Relaxed point defects in Sr2Ti3O8 (C2/m)

Each is one defect in a periodic cell, named by the atoms that it adds and removes. Nearby atoms may have rearranged, and its site needn't be the most stable one. Unless it was free, the lattice is the bulk crystal's, which may come from another functional.

Cd in place of one Ti atom (CdO40Sr10Ti14, charge -2), loosely relaxed in r2SCAN:
65
Lattice="-7.6231 -3.0688 4.8002 2.3367 -3.0688 9.6205 -5.861 9.2065 -0.0067" pbc="T T T"
O -1.378 1.216 0.301
O -5.471 3.007 1.915
O -5.489 6.042 2.237
O -2.305 3.413 2.438
Ti -6.748 4.67 2.377
Ti -6.733 7.552 2.388
O -8.002 6.037 2.516
O -2.26 -0.308 2.938
Sr -4.087 3.073 3.987
Sr -9.95 6.183 3.951
O -6.273 4.404 4.243
O -6.322 -1.758 4.286
O -0.404 -1.413 4.27
O -6.292 1.751 4.264
Ti -1.723 -0.043 4.785
Ti -7.624 3.109 4.808
O -3.085 1.303 5.308
O -8.938 1.818 5.29
O -8.962 4.472 5.321
O -3.089 4.826 5.316
O -3.102 -1.368 5.401
Sr -5.28 0.013 5.6
Sr -11.161 3.097 5.625
Sr -5.296 6.106 5.641
O -7.127 -3.397 6.646
O -7.226 3.219 6.706
O -1.377 -0.022 6.772
O -7.092 0.374 7.135
O -7.243 6.176 7.085
Ti -2.614 -1.617 7.219
Cd -8.487 -1.403 7.18
Ti -8.523 1.501 7.204
Ti -2.62 1.595 7.179
Ti -2.652 4.497 7.178
Ti -8.541 4.714 7.204
O -3.892 3.053 7.305
O -3.895 -3.028 7.397
O -3.937 0.011 7.695
O -9.81 3.257 7.689
O -3.91 6.041 7.656
Sr -5.876 3.003 8.74
Sr -5.88 -3.114 8.791
Sr -0.01 0.037 8.851
O -2.191 -1.322 9.113
O -2.21 1.358 9.064
O -8.118 1.8 9.108
O -8.038 4.442 9.086
O -8 -1.845 9.272
Ti -3.533 -0.018 9.595
Ti -9.385 3.137 9.625
Ti -3.582 6.063 9.595
O -4.866 -1.358 10.145
O -4.854 1.313 10.126
O -4.892 4.711 10.124
O -10.764 4.429 10.194
Sr -1.174 -3.073 10.442
Sr -7.048 0.033 10.375
O -8.973 3.127 11.521
O -9.016 -0.04 11.8
O -3.168 -3.079 11.894
Ti -4.416 -1.596 12.024
Ti -4.419 -4.497 12.056
O -5.661 -3.064 12.209
O -5.696 -0.024 12.478
O -9.764 1.692 13.787

Cd in place of one Ti atom (CdO40Sr10Ti14, charge +2), loosely relaxed in r2SCAN:
65
Lattice="-7.6231 -3.0688 4.8002 2.3367 -3.0688 9.6205 -5.861 9.2065 -0.0067" pbc="T T T"
O -1.77 1.367 0.775
O -5.229 3.426 1.851
O -7.898 6.477 2.045
Ti -6.364 4.829 2.168
O -5.339 6.37 2.27
Ti -0.99 1.693 2.463
Ti -6.531 7.879 2.65
O -2.127 3.158 2.711
O -2.164 -0.033 3.019
Sr -9.517 6.191 3.781
Sr -4.146 3.024 4.004
O -6.637 4.532 3.968
O -5.956 -2.401 4.182
O -6.285 1.772 4.293
O -0.342 -1.259 4.436
Ti -7.732 3.024 4.72
Ti -1.791 0.155 4.937
O -3.005 4.762 5.225
O -8.953 4.439 5.285
O -3.046 -1.311 5.378
O -3.154 1.361 5.411
O -9.074 1.77 5.386
Sr -5.29 -0.169 5.514
Sr -11.115 3.256 5.492
Sr -5.277 6.038 5.478
O -7.218 3.072 6.617
O -7.277 -3.007 6.844
O -1.406 0.087 6.815
O -7.319 -0.024 6.892
O -7.215 6.163 6.972
Ti -8.496 1.446 7.142
Ti -8.471 4.699 7.123
Ti -2.582 -1.649 7.199
Ti -2.682 1.685 7.309
O -3.835 -3.059 7.364
O -3.855 3.186 7.379
O -3.852 6.021 7.436
O -9.763 3.149 7.621
O -4.024 0.047 7.752
Sr -5.866 2.924 8.645
Sr -5.76 -2.962 8.837
Sr -0.083 0.035 8.874
O -7.994 1.732 8.999
O -7.955 4.406 8.978
O -8.081 -1.653 9.132
O -2.229 -1.344 9.08
O -2.28 1.402 9.118
Cd 1.88 -3.106 9.549
Ti -9.252 3.09 9.454
Ti -3.533 -0.045 9.593
O -10.599 4.438 10.096
O -4.926 1.272 10.202
O -4.687 -1.436 10.385
Sr -7.08 0.027 10.512
Sr -1.433 -3.1 10.614
O -5.304 4.365 10.554
O -8.863 3.029 11.384
Ti -10.212 1.507 11.808
Ti -4.342 -4.748 11.911
O -9.011 0.031 11.999
O -3.199 -3.282 12.246
Ti -4.653 -1.886 12.212
O -5.695 -3.404 12.327
O -5.987 -0.573 12.605
O -9.473 2.225 13.775

Cd in place of one Ti atom (CdO40Sr10Ti14, charge +4), loosely relaxed in r2SCAN:
65
Lattice="-7.6231 -3.0688 4.8002 2.3367 -3.0688 9.6205 -5.861 9.2065 -0.0067" pbc="T T T"
O -5.446 3.063 1.938
Cd -0.947 1.489 2.335
O -5.456 6.151 2.393
Ti -6.803 7.542 2.426
Ti -6.647 4.703 2.463
O -7.961 6.055 2.641
O -2.343 -0.28 2.93
Sr -10.05 6.054 3.877
Sr -4.094 2.945 4.013
O -6.416 -1.78 4.255
O -0.42 -1.137 4.279
O -6.335 1.665 4.279
O -6.276 4.33 4.31
Ti -7.568 3.01 4.743
Ti -2.086 -0.382 4.847
O -3.048 1.167 5.247
O -3.209 4.798 5.245
O -8.992 4.411 5.323
O -3.266 -1.589 5.447
O -8.951 1.664 5.427
Sr -11.235 3.064 5.602
Sr -5.444 6.192 5.604
Sr -5.384 -0.103 5.713
O -7.245 -3.159 6.665
O -1.422 -0.152 6.702
O -7.253 3.111 6.701
Ti -2.545 1.518 7.111
O -3.833 2.937 7.077
Ti -2.66 4.413 7.138
Ti -8.527 4.674 7.064
Ti -8.598 1.702 7.214
O -7.273 6.053 7.212
Ti -2.691 -1.693 7.43
O -3.875 -3.175 7.578
O -4.045 5.99 7.649
O -3.89 -0.072 7.713
O -6.791 0.674 7.679
O -9.815 3.088 7.662
O -9.473 0.16 7.755
O -6.795 -0.688 8.014
Sr -5.584 3.071 8.59
Sr -5.89 -2.966 8.803
Sr -0.025 0.011 8.768
O -2.178 1.349 8.991
O -7.93 3.962 9.13
O -2.197 -1.352 9.179
O -7.899 2.48 9.187
Ti -3.665 6.023 9.482
Ti -3.517 0.072 9.637
Ti -9.778 3.145 9.684
O 0.847 -1.877 9.922
O -4.906 -1.243 10.17
O -4.752 1.425 10.177
O -10.886 4.486 10.158
O -4.869 4.685 10.193
Sr -1.243 -3.236 10.383
Sr -6.98 0.308 10.406
O -9.164 3.063 11.491
O -8.984 -0.042 11.712
O -3.213 -3.097 11.837
Ti -4.442 -1.601 11.974
Ti -4.46 -4.444 12.086
O -5.69 -3.031 12.166
O -5.696 -0.01 12.498
O -9.908 1.624 13.763

Cd in place of one Ti atom (CdO40Sr10Ti14, charge +1, atomic moments summing to 0.9 μB), loosely relaxed in r2SCAN:
65
Lattice="-7.6231 -3.0688 4.8002 2.3367 -3.0688 9.6205 -5.861 9.2065 -0.0067" pbc="T T T"
O -1.418 1.262 0.404
O -5.435 3.029 1.911
O -5.48 6.1 2.233
Ti -6.668 4.674 2.354
Ti -6.815 7.525 2.405
O -7.979 6.023 2.519
O -2.107 3.405 2.732
O -2.349 -0.37 2.939
Sr -9.956 6.212 3.885
Sr -4.104 2.966 4.003
O -6.3 1.69 4.246
O -6.263 4.363 4.23
O -6.339 -1.728 4.278
O -0.438 -1.422 4.258
Ti -7.548 3.022 4.674
Ti -1.807 -0.148 4.789
O -3.139 1.2 5.32
O -8.874 1.722 5.348
O -9.001 4.464 5.283
O -3.169 4.791 5.277
O -3.106 -1.46 5.465
Sr -11.159 3.069 5.595
Sr -5.348 -0.024 5.727
Sr -5.423 6.074 5.702
O -7.214 3.235 6.649
O -7.209 -3.188 6.687
O -1.352 -0.052 6.732
Ti -8.55 4.638 7.035
Ti -2.537 1.53 7.107
Cd -8.506 -1.423 7.23
Ti -8.429 1.602 7.166
O -3.778 3.025 7.174
Ti -2.547 4.452 7.205
O -7.282 6.058 7.248
Ti -2.689 -1.694 7.314
O -3.899 -3.114 7.508
O -7.014 0.503 7.482
O -3.876 -0.021 7.703
O -9.782 3.187 7.669
O -3.982 6.116 7.699
Sr -5.592 2.99 8.595
Sr -5.965 -3.047 8.81
Sr 0.002 0.024 8.791
O -2.158 1.355 9.024
O -2.16 -1.34 9.148
O -7.879 2.415 9.165
O -7.872 3.919 9.161
O -8.106 -1.802 9.284
Ti -3.447 0.027 9.603
Ti -9.757 3.13 9.636
Ti -3.629 6.08 9.568
O -4.862 -1.322 10.12
O -4.777 1.341 10.123
O -10.891 4.437 10.149
O -4.863 4.723 10.121
Sr -7.001 0.151 10.262
Sr -1.202 -3.206 10.364
O -9.118 3.089 11.488
O -3.2 -3.124 11.791
O -8.936 -0.001 11.765
Ti -4.42 -1.635 11.915
Ti -4.453 -4.505 12.109
O -5.667 -3.056 12.169
O -5.693 -0.047 12.446
O -9.815 1.695 13.81

Cd in place of one Ti atom (CdO40Sr10Ti14, charge +3, atomic moments summing to 0.9 μB), loosely relaxed in r2SCAN:
65
Lattice="-7.6231 -3.0688 4.8002 2.3367 -3.0688 9.6205 -5.861 9.2065 -0.0067" pbc="T T T"
O -5.467 3.049 1.933
Cd -1.151 1.446 2.402
O -5.448 6.119 2.414
Ti -6.741 7.566 2.414
Ti -6.678 4.711 2.46
O -7.955 6.052 2.651
O -2.397 -0.363 2.948
Sr -10.043 6.033 3.863
Sr -4.106 2.967 4.037
O -6.406 -1.778 4.223
O -0.404 -1.129 4.299
O -6.347 1.661 4.282
O -6.287 4.333 4.321
Ti -7.558 3.004 4.76
Ti -2.073 -0.411 4.86
O -3.008 1.163 5.218
O -3.244 4.831 5.249
O -8.99 4.409 5.326
O -8.983 1.654 5.446
O -3.255 -1.624 5.459
Sr -5.31 -0.104 5.626
Sr -11.251 3.082 5.609
Sr -5.443 6.198 5.619
O -7.214 -3.242 6.655
O -1.425 -0.169 6.713
O -7.242 3.119 6.704
O -3.824 2.93 7.048
Ti -2.492 1.581 7.089
Ti -8.506 4.666 7.063
Ti -8.627 1.705 7.233
Ti -2.716 4.496 7.198
O -7.253 6.047 7.241
Ti -2.692 -1.683 7.449
O -6.766 0.661 7.506
O -3.849 -3.186 7.597
O -3.916 -0.116 7.716
O -9.814 3.132 7.682
O -4.079 5.841 7.666
O -6.723 -0.634 7.886
O -9.416 0.253 7.95
Sr -5.553 3.102 8.577
Sr -5.893 -2.964 8.742
Sr -0.022 0.007 8.75
O -2.206 1.364 8.981
O -7.897 3.919 9.147
O -2.208 -1.34 9.203
O -7.888 2.445 9.193
Ti -3.54 0.092 9.611
Ti -3.693 6.079 9.555
Ti -9.788 3.141 9.688
O 0.832 -1.881 9.881
O -4.952 -1.233 10.161
O -4.779 1.437 10.172
O -10.878 4.501 10.156
O -4.875 4.674 10.206
Sr -1.222 -3.251 10.351
Sr -6.985 0.304 10.415
O -9.159 3.072 11.494
O -8.961 -0.05 11.715
O -3.196 -3.063 11.828
Ti -4.472 -1.559 11.953
Ti -4.412 -4.409 12.066
O -5.68 -3.035 12.157
O -5.721 -0.025 12.507
O -9.866 1.624 13.771

Cd in place of one Ti atom (CdO40Sr10Ti14), loosely relaxed in r2SCAN:
65
Lattice="-7.6231 -3.0688 4.8002 2.3367 -3.0688 9.6205 -5.861 9.2065 -0.0067" pbc="T T T"
O -5.458 3.035 1.955
Cd -1.1 1.471 2.401
O -5.469 6.074 2.398
Ti -6.685 7.561 2.358
Ti -6.746 4.677 2.502
O -2.238 3.307 2.589
O -7.968 6.061 2.631
O -2.317 -0.31 2.939
Sr -10.029 6.037 3.919
Sr -4.138 3.056 4.07
O -6.353 -1.8 4.265
O -0.356 -1.09 4.287
O -6.317 1.709 4.31
O -6.302 4.384 4.331
Ti -2.015 -0.304 4.84
Ti -7.665 3.055 4.846
O -3.014 1.238 5.228
O -8.991 4.413 5.345
O -3.134 4.858 5.297
O -3.213 -1.501 5.394
O -8.97 1.752 5.369
Sr -5.333 -0.075 5.636
Sr -5.308 6.232 5.553
Sr -11.227 3.11 5.651
O -7.105 -3.422 6.6
O -1.396 -0.076 6.716
O -7.243 3.163 6.728
Ti -2.755 4.469 7.141
O -7.236 6.165 7.068
Ti -2.589 1.567 7.191
O -3.919 2.967 7.212
Ti -8.461 4.705 7.187
O -6.958 0.523 7.269
Ti -8.679 1.581 7.299
O -3.852 -3.069 7.438
Ti -2.634 -1.641 7.388
O -3.964 5.995 7.622
O -3.908 -0.057 7.715
O -9.805 3.144 7.685
O -6.922 -0.727 8.071
Sr -5.816 -2.991 8.722
Sr -5.865 2.972 8.714
Sr -0.003 0.015 8.84
O -2.206 1.354 9.045
O -8.044 4.41 9.051
O -2.186 -1.342 9.158
O -8.137 1.784 9.172
Ti -3.597 6.056 9.555
Ti -3.58 0.036 9.67
Ti -9.393 3.14 9.666
O 0.921 -1.898 9.891
O -4.859 -1.326 10.197
O -4.84 1.349 10.189
O -10.746 4.481 10.166
O -4.896 4.663 10.167
Sr -1.208 -3.15 10.434
Sr -7.015 0.063 10.45
O -9.006 3.128 11.521
O -9.043 -0.081 11.742
O -3.174 -3.083 11.917
Ti -4.427 -4.485 12.033
Ti -4.405 -1.608 12.069
O -5.664 -3.05 12.211
O -5.694 -0.013 12.526
O -9.837 1.626 13.738

Cd in place of one Ti atom (CdO80Sr20Ti29, charge -1, atomic moments summing to 0.9 μB), relaxed in r2SCAN:
130
Lattice="9.9599 6.1377 4.8202 -7.6231 9.2065 4.8002 -1.7621 -12.2754 4.8069" pbc="T T T"
O 0.553 -0.34 1.85
O 0.385 -3.165 2.252
O 0.447 3.309 2.345
Ti -0.91 -4.552 2.392
Ti -0.796 -1.682 2.384
Cd -0.905 1.61 2.434
O -2.348 3.422 2.443
O -2.22 -0.15 2.923
O 3.7 3.075 2.888
Sr 1.764 -0.031 4.018
Sr -4.112 3.09 4.02
Sr 1.748 6.132 3.987
O -0.403 -4.805 4.249
O -6.261 7.825 4.178
O -0.42 -7.469 4.267
O -0.427 -1.395 4.268
O 5.437 1.74 4.274
O 5.434 4.405 4.27
O -0.493 4.863 4.309
O -0.371 1.258 4.474
Ti -1.74 -6.104 4.822
Ti 4.105 -3.074 4.824
Ti -1.751 -0.058 4.844
Ti 4.103 3.065 4.813
Ti -1.754 6.198 4.817
O -3.065 -7.398 5.307
O -3.073 -4.744 5.337
O -3.077 1.329 5.338
O 2.778 1.733 5.35
O 2.783 4.412 5.341
O 8.614 4.746 5.348
O 2.766 7.857 5.342
O 2.783 -4.416 5.364
O 2.763 -1.745 5.37
O -3.104 -1.344 5.381
O -3.114 4.85 5.361
O -3.114 7.518 5.388
Sr 0.551 -9.21 5.621
Sr 0.57 -3.103 5.644
Sr -5.291 -0.001 5.62
Sr 6.432 -0.003 5.624
Sr 0.582 3.126 5.605
Sr 6.462 6.122 5.605
Sr -5.302 6.167 5.623
O -1.345 -6.013 6.727
O -7.206 3.014 6.711
O 4.51 3.073 6.732
O -1.368 6.174 6.748
O 4.482 9.186 6.74
O 4.513 -3.066 6.753
O -1.369 -0.015 6.758
O -1.401 3.096 7.048
O 4.472 6.136 7.049
O 4.473 -6.137 7.078
O -1.383 -3.017 7.107
O -7.254 -0.026 7.075
O 4.466 0 7.069
O -1.393 9.223 7.076
Ti -2.729 -7.709 7.214
Ti 3.212 -7.575 7.227
Ti 3.236 -4.688 7.229
Ti -2.64 -4.49 7.209
Ti -2.651 -1.615 7.249
Ti 3.217 -1.443 7.228
Ti 3.215 1.449 7.215
Ti -2.642 1.645 7.194
Ti -2.654 4.539 7.194
Ti 3.229 4.696 7.207
Ti 3.22 7.579 7.205
Ti -2.648 7.783 7.229
Ti -2.646 10.666 7.207
Ti 3.215 10.813 7.213
O 7.835 3.007 7.34
O -3.897 3.081 7.332
O 1.976 -6.125 7.38
O -3.895 -3.034 7.377
O 1.97 0.002 7.365
O 1.969 6.126 7.351
O -3.886 9.235 7.391
O -3.934 -5.99 7.696
O 1.938 -3.076 7.698
O -3.941 0.033 7.697
O 7.806 -0.01 7.693
O 1.94 3.076 7.682
O -3.938 6.155 7.707
O 1.926 9.179 7.692
Sr -5.864 -3.065 8.795
Sr 0 -0.006 8.815
Sr -5.855 3.075 8.786
Sr 5.881 3.097 8.79
Sr 0.006 6.134 8.808
Sr 0.006 12.247 8.793
Sr 5.865 -3.033 8.852
O -2.182 -4.766 9.096
O 3.675 -4.401 9.088
O -8.051 -1.772 9.071
O 3.652 -1.724 9.086
O -2.212 -1.311 9.108
O -2.2 1.36 9.063
O 3.68 1.743 9.066
O 3.672 4.417 9.068
O -2.195 4.805 9.07
O -2.195 7.476 9.092
O 3.669 7.85 9.069
O 3.654 10.542 9.078
Ti 2.332 -3.077 9.622
Ti -3.539 0.032 9.614
Ti 2.339 3.079 9.616
Ti 2.337 9.178 9.622
Ti 2.327 15.272 9.616
O 6.867 -4.875 9.985
O 1.015 1.735 10.119
O 1.008 10.506 10.136
O 0.997 -1.752 10.152
O -4.857 -1.326 10.158
O -4.872 1.353 10.163
O 1.008 4.405 10.164
O 1.003 7.845 10.168
Sr -1.188 -3.055 10.432
Sr 4.682 0.009 10.43
Sr -1.188 3.072 10.424
O -3.122 0.024 11.536
O 2.759 3.06 11.523
O 2.699 -0.043 11.83
Ti 1.463 1.421 11.987
Ti 1.451 4.672 12.044
Ti 1.46 7.565 12.036
O 0.201 -0.02 12.135
O 0.21 6.117 12.189
O 0.195 3.007 12.474
